Relaxed structures from a DFT study of CHCHCC adsorbed on Co/Si-terminated CoSi2(110)

They can include metastable forms and reference structures, such as a clean host or a free molecule. Learned potentials proposed many of the starting structures, and made any amorphous part.

A slab (C4Co30H2Si60), relaxed in rev-vdW-DF2 with the first 54 atoms held:
96
Lattice="11.3475 0 0 -3.7825 10.6985 0 0 0 25" pbc="T T F"
Co 0 0 6
Si 6.935 0.446 6
Si 9.456 1.337 6
Co 5.043 1.783 6
Si 0.63 2.229 6
Si 3.152 3.12 6
Co -1.261 3.566 6
Si 5.674 4.012 6
Si 8.195 4.904 6
Co 3.783 5.349 6
Si -0.63 5.795 6
Si 1.891 6.687 6
Co -2.522 7.132 6
Si 4.413 7.578 6
Si 6.935 8.47 6
Co 2.522 8.915 6
Si -1.891 9.361 6
Si 0.63 10.253 6
Si 1.261 0.446 7.891
Co 8.195 0.892 7.891
Si 3.783 1.337 7.891
Si 6.304 2.229 7.891
Co 1.891 2.675 7.891
Si 8.826 3.12 7.891
Si 0 4.012 7.891
Co 6.935 4.458 7.891
Si 2.522 4.904 7.891
Si 5.043 5.795 7.891
Co 0.63 6.241 7.891
Si 7.565 6.687 7.891
Si -1.261 7.578 7.891
Co 5.674 8.024 7.891
Si 1.261 8.47 7.891
Si 3.782 9.361 7.891
Co -0.63 9.807 7.891
Si 6.304 10.253 7.891
Co 0 0 9.783
Si 6.935 0.446 9.783
Si 9.456 1.337 9.783
Co 5.043 1.783 9.783
Si 0.63 2.229 9.783
Si 3.152 3.12 9.783
Co -1.261 3.566 9.783
Si 5.674 4.012 9.783
Si 8.195 4.904 9.783
Co 3.783 5.349 9.783
Si -0.63 5.795 9.783
Si 1.891 6.687 9.783
Co -2.522 7.132 9.783
Si 4.413 7.578 9.783
Si 6.935 8.47 9.783
Co 2.522 8.915 9.783
Si -1.891 9.361 9.783
Si 0.63 10.253 9.783
Co 8.217 0.871 11.628
Co 6.984 4.456 11.603
Si 7.519 6.705 11.65
Co 5.622 8.034 11.598
Si 1.255 0.429 11.677
Si 3.801 1.39 11.658
Si 6.336 2.234 11.681
Co 1.871 2.65 11.665
Si 8.848 3.105 11.693
Si -0.004 3.997 11.672
Si 2.526 4.872 11.662
Si 5.069 5.78 11.655
Si -1.303 7.596 11.691
Si 1.291 8.454 11.719
Si 3.737 9.366 11.743
Co -0.603 9.818 11.698
Si 6.326 10.23 11.7
Co 0.627 6.257 11.788
Si 0.758 10.4 13.383
Si 9.506 1.284 13.532
Si 0.585 2.151 13.548
Si 3.179 3.119 13.496
Si 5.785 4.06 13.534
Co 3.845 5.303 13.486
Si 4.405 7.57 13.543
Si 7.022 0.507 13.577
Co 5.09 1.847 13.558
Co 10.084 3.562 13.552
Si 8.177 4.959 13.554
Si -0.675 5.766 13.633
Si 1.977 6.562 13.649
Co 8.633 7.265 13.575
Si 6.692 8.426 13.624
Co -3.716 10.564 13.573
Co 2.469 8.98 13.686
Si -1.703 9.445 13.711
C -1.06 7.375 14.518
C -0.454 8.525 14.865
C 1.897 7.699 15.132
C 0.93 8.736 15.298
H 2.662 7.554 15.902
H 1.086 9.471 16.097

A slab (C4Co30H2Si60), relaxed in rev-vdW-DF2 with the first 54 atoms held:
96
Lattice="11.3475 0 0 -3.7825 10.6985 0 0 0 25" pbc="T T F"
Co 0 0 6
Si 6.935 0.446 6
Si 9.456 1.337 6
Co 5.043 1.783 6
Si 0.63 2.229 6
Si 3.152 3.12 6
Co -1.261 3.566 6
Si 5.674 4.012 6
Si 8.195 4.904 6
Co 3.783 5.349 6
Si -0.63 5.795 6
Si 1.891 6.687 6
Co -2.522 7.132 6
Si 4.413 7.578 6
Si 6.935 8.47 6
Co 2.522 8.915 6
Si -1.891 9.361 6
Si 0.63 10.253 6
Si 1.261 0.446 7.891
Co 8.195 0.892 7.891
Si 3.783 1.337 7.891
Si 6.304 2.229 7.891
Co 1.891 2.675 7.891
Si 8.826 3.12 7.891
Si 0 4.012 7.891
Co 6.935 4.458 7.891
Si 2.522 4.904 7.891
Si 5.043 5.795 7.891
Co 0.63 6.241 7.891
Si 7.565 6.687 7.891
Si -1.261 7.578 7.891
Co 5.674 8.024 7.891
Si 1.261 8.47 7.891
Si 3.782 9.361 7.891
Co -0.63 9.807 7.891
Si 6.304 10.253 7.891
Co 0 0 9.783
Si 6.935 0.446 9.783
Si 9.456 1.337 9.783
Co 5.043 1.783 9.783
Si 0.63 2.229 9.783
Si 3.152 3.12 9.783
Co -1.261 3.566 9.783
Si 5.674 4.012 9.783
Si 8.195 4.904 9.783
Co 3.783 5.349 9.783
Si -0.63 5.795 9.783
Si 1.891 6.687 9.783
Co -2.522 7.132 9.783
Si 4.413 7.578 9.783
Si 6.935 8.47 9.783
Co 2.522 8.915 9.783
Si -1.891 9.361 9.783
Si 0.63 10.253 9.783
Co 8.218 0.85 11.623
Si 3.755 1.294 11.616
Si 6.346 2.168 11.638
Co 0.611 6.238 11.612
Co 5.691 8.027 11.591
Co -0.636 9.789 11.626
Si 1.256 0.452 11.692
Si 8.808 3.098 11.675
Si -0.037 4.035 11.701
Co 6.919 4.449 11.69
Si 2.537 4.95 11.736
Si 4.993 5.837 11.731
Si 7.571 6.693 11.718
Si -1.28 7.56 11.705
Si 1.273 8.465 11.688
Si 3.774 9.331 11.698
Si 6.337 10.246 11.714
Co 1.921 2.721 11.769
Si 5.54 3.929 13.343
Co 4.995 1.724 13.433
Si 6.913 0.411 13.516
Si 0.504 2.215 13.475
Co 10.018 3.588 13.535
Si -1.865 9.401 13.529
Si 0.653 10.199 13.544
Si 9.402 1.334 13.559
Si -0.629 5.821 13.613
Si 1.695 6.707 13.556
Co -2.515 7.187 13.563
Si 4.547 7.725 13.569
Si 6.883 8.458 13.577
Co 2.538 8.842 13.585
Co -3.775 10.696 13.583
Si 3.172 3.09 13.683
Si 8.108 4.961 13.677
Co 3.712 5.589 13.708
C 6.729 4.808 14.896
C 3.017 4.282 15.128
C 5.447 4.828 15.123
H 2.059 4.437 15.634
C 4.148 4.955 15.683
H 4.031 5.588 16.569

A slab (C4Co30H2Si60), relaxed in rev-vdW-DF2 with the first 54 atoms held:
96
Lattice="11.3475 0 0 -3.7825 10.6985 0 0 0 25" pbc="T T F"
Co 0 0 6
Si 6.935 0.446 6
Si 9.456 1.337 6
Co 5.043 1.783 6
Si 0.63 2.229 6
Si 3.152 3.12 6
Co -1.261 3.566 6
Si 5.674 4.012 6
Si 8.195 4.904 6
Co 3.783 5.349 6
Si -0.63 5.795 6
Si 1.891 6.687 6
Co -2.522 7.132 6
Si 4.413 7.578 6
Si 6.935 8.47 6
Co 2.522 8.915 6
Si -1.891 9.361 6
Si 0.63 10.253 6
Si 1.261 0.446 7.891
Co 8.195 0.892 7.891
Si 3.783 1.337 7.891
Si 6.304 2.229 7.891
Co 1.891 2.675 7.891
Si 8.826 3.12 7.891
Si 0 4.012 7.891
Co 6.935 4.458 7.891
Si 2.522 4.904 7.891
Si 5.043 5.795 7.891
Co 0.63 6.241 7.891
Si 7.565 6.687 7.891
Si -1.261 7.578 7.891
Co 5.674 8.024 7.891
Si 1.261 8.47 7.891
Si 3.782 9.361 7.891
Co -0.63 9.807 7.891
Si 6.304 10.253 7.891
Co 0 0 9.783
Si 6.935 0.446 9.783
Si 9.456 1.337 9.783
Co 5.043 1.783 9.783
Si 0.63 2.229 9.783
Si 3.152 3.12 9.783
Co -1.261 3.566 9.783
Si 5.674 4.012 9.783
Si 8.195 4.904 9.783
Co 3.783 5.349 9.783
Si -0.63 5.795 9.783
Si 1.891 6.687 9.783
Co -2.522 7.132 9.783
Si 4.413 7.578 9.783
Si 6.935 8.47 9.783
Co 2.522 8.915 9.783
Si -1.891 9.361 9.783
Si 0.63 10.253 9.783
Co 8.159 0.85 11.613
Si 3.77 1.423 11.627
Si 6.36 2.235 11.6
Co 1.876 2.68 11.583
Co 5.647 8.047 11.634
Si 1.257 8.41 11.634
Si 1.251 0.453 11.72
Si 8.825 3.077 11.677
Si -0.01 3.967 11.702
Co 6.95 4.449 11.66
Si 2.543 4.893 11.689
Si 5.084 5.816 11.65
Co 0.631 6.206 11.652
Si 7.538 6.7 11.658
Si -1.254 7.596 11.718
Si 3.721 9.332 11.727
Si 6.276 10.262 11.685
Co -0.543 9.85 11.825
Co 5.061 2.423 13.422
Co 10.097 3.291 13.54
Co 3.989 5.213 13.523
Si -0.631 5.632 13.526
Co 8.73 7.118 13.48
Co 11.19 0.176 13.557
Si 4.541 0.304 13.641
Si 6.915 0.453 13.564
Si 0.798 2.268 13.617
Si 2.966 3.175 13.584
Si 8.351 4.823 13.617
Si 2.025 6.534 13.575
Si 4.368 7.559 13.572
Si 6.811 8.539 13.614
Co 2.299 8.877 13.581
Si -2.138 9.399 13.581
Si 9.138 1.222 13.711
Si 6.075 4.384 13.897
C -0.376 9.674 14.113
C 0.515 8.589 14.456
C 0.67 6.158 14.885
C 0.069 7.473 15.135
H 0.825 5.46 15.717
H -0.822 7.564 15.78

A slab (C4Co30H2Si60), relaxed in rev-vdW-DF2 with the first 54 atoms held:
96
Lattice="11.3475 0 0 -3.7825 10.6985 0 0 0 25" pbc="T T F"
Co 0 0 6
Si 6.935 0.446 6
Si 9.456 1.337 6
Co 5.043 1.783 6
Si 0.63 2.229 6
Si 3.152 3.12 6
Co -1.261 3.566 6
Si 5.674 4.012 6
Si 8.195 4.904 6
Co 3.783 5.349 6
Si -0.63 5.795 6
Si 1.891 6.687 6
Co -2.522 7.132 6
Si 4.413 7.578 6
Si 6.935 8.47 6
Co 2.522 8.915 6
Si -1.891 9.361 6
Si 0.63 10.253 6
Si 1.261 0.446 7.891
Co 8.195 0.892 7.891
Si 3.783 1.337 7.891
Si 6.304 2.229 7.891
Co 1.891 2.675 7.891
Si 8.826 3.12 7.891
Si 0 4.012 7.891
Co 6.935 4.458 7.891
Si 2.522 4.904 7.891
Si 5.043 5.795 7.891
Co 0.63 6.241 7.891
Si 7.565 6.687 7.891
Si -1.261 7.578 7.891
Co 5.674 8.024 7.891
Si 1.261 8.47 7.891
Si 3.782 9.361 7.891
Co -0.63 9.807 7.891
Si 6.304 10.253 7.891
Co 0 0 9.783
Si 6.935 0.446 9.783
Si 9.456 1.337 9.783
Co 5.043 1.783 9.783
Si 0.63 2.229 9.783
Si 3.152 3.12 9.783
Co -1.261 3.566 9.783
Si 5.674 4.012 9.783
Si 8.195 4.904 9.783
Co 3.783 5.349 9.783
Si -0.63 5.795 9.783
Si 1.891 6.687 9.783
Co -2.522 7.132 9.783
Si 4.413 7.578 9.783
Si 6.935 8.47 9.783
Co 2.522 8.915 9.783
Si -1.891 9.361 9.783
Si 0.63 10.253 9.783
Co 8.24 0.912 11.586
Si 3.812 1.252 11.64
Co 6.899 4.466 11.623
Co 5.631 8.003 11.623
Co -0.676 9.783 11.595
Si 1.239 0.429 11.697
Si 6.352 2.221 11.655
Co 1.955 2.662 11.747
Si 8.826 3.158 11.687
Si 0.027 4.016 11.681
Si 2.537 4.899 11.694
Si 7.527 6.688 11.697
Si -1.301 7.57 11.707
Si 1.246 8.527 11.688
Si 3.801 9.404 11.658
Si 6.316 10.221 11.696
Si 4.977 5.784 11.766
Co 0.679 6.272 11.756
Si -0.756 5.787 13.444
Si 9.496 1.338 13.545
Co 5.195 1.539 13.503
Si 0.562 2.188 13.488
Co -1.268 3.585 13.542
Si 5.722 3.897 13.543
Si -1.876 9.344 13.549
Co 2.491 9.298 13.495
Si 3.365 2.904 13.554
Si 8.105 4.889 13.575
Si 1.912 7.024 13.615
Co 8.737 7.138 13.575
Si 4.343 7.706 13.587
Si 6.766 8.418 13.6
Si 0.391 10.204 13.616
Co 7.561 10.637 13.561
Si 7.278 0.611 13.704
Co 3.643 5.369 13.661
C 2.958 3.965 14.966
C 1.152 6.972 15.339
C 2.573 5.108 15.391
H 0.375 7.639 15.721
C 1.685 5.966 16.087
H 1.394 5.734 17.117

A slab (C4Co30H2Si60), relaxed in rev-vdW-DF2 with the first 54 atoms held:
96
Lattice="11.3475 0 0 -3.7825 10.6985 0 0 0 25" pbc="T T F"
Co 0 0 6
Si 6.935 0.446 6
Si 9.456 1.337 6
Co 5.043 1.783 6
Si 0.63 2.229 6
Si 3.152 3.12 6
Co -1.261 3.566 6
Si 5.674 4.012 6
Si 8.195 4.904 6
Co 3.783 5.349 6
Si -0.63 5.795 6
Si 1.891 6.687 6
Co -2.522 7.132 6
Si 4.413 7.578 6
Si 6.935 8.47 6
Co 2.522 8.915 6
Si -1.891 9.361 6
Si 0.63 10.253 6
Si 1.261 0.446 7.891
Co 8.195 0.892 7.891
Si 3.783 1.337 7.891
Si 6.304 2.229 7.891
Co 1.891 2.675 7.891
Si 8.826 3.12 7.891
Si 0 4.012 7.891
Co 6.935 4.458 7.891
Si 2.522 4.904 7.891
Si 5.043 5.795 7.891
Co 0.63 6.241 7.891
Si 7.565 6.687 7.891
Si -1.261 7.578 7.891
Co 5.674 8.024 7.891
Si 1.261 8.47 7.891
Si 3.782 9.361 7.891
Co -0.63 9.807 7.891
Si 6.304 10.253 7.891
Co 0 0 9.783
Si 6.935 0.446 9.783
Si 9.456 1.337 9.783
Co 5.043 1.783 9.783
Si 0.63 2.229 9.783
Si 3.152 3.12 9.783
Co -1.261 3.566 9.783
Si 5.674 4.012 9.783
Si 8.195 4.904 9.783
Co 3.783 5.349 9.783
Si -0.63 5.795 9.783
Si 1.891 6.687 9.783
Co -2.522 7.132 9.783
Si 4.413 7.578 9.783
Si 6.935 8.47 9.783
Co 2.522 8.915 9.783
Si -1.891 9.361 9.783
Si 0.63 10.253 9.783
Co 8.184 0.893 11.608
Co 6.952 4.447 11.596
Co 5.67 8.032 11.63
Si 1.238 0.465 11.659
Si 3.79 1.351 11.673
Si 6.3 2.228 11.693
Co 1.888 2.671 11.661
Si 8.839 3.114 11.693
Si -0.004 4.005 11.675
Si 2.544 4.884 11.672
Si 5.076 5.795 11.656
Si 7.568 6.688 11.697
Si -1.296 7.569 11.695
Si 1.309 8.483 11.748
Si 3.769 9.362 11.725
Co -0.649 9.79 11.713
Si 6.287 10.251 11.667
Co 0.67 6.279 11.776
Si -0.693 5.71 13.448
Si 0.714 10.334 13.415
Si 9.415 1.312 13.532
Si 0.58 2.208 13.508
Si 3.206 3.131 13.498
Si 5.746 4.025 13.539
Si 8.122 4.858 13.538
Co 3.859 5.325 13.489
Si -1.99 9.413 13.54
Co 7.519 10.697 13.509
Si 7.009 0.482 13.558
Co 5.069 1.796 13.571
Co 10.067 3.553 13.572
Si 2.013 6.642 13.618
Co 8.821 7.036 13.647
Si 4.482 7.568 13.55
Si 6.901 8.455 13.576
Co 2.539 8.989 13.7
C -1.385 8.159 14.782
C 2.002 7.597 15.238
C -0.351 8.094 15.515
H 2.909 7.386 15.819
C 0.894 7.995 16.044
H 1.055 8.173 17.113
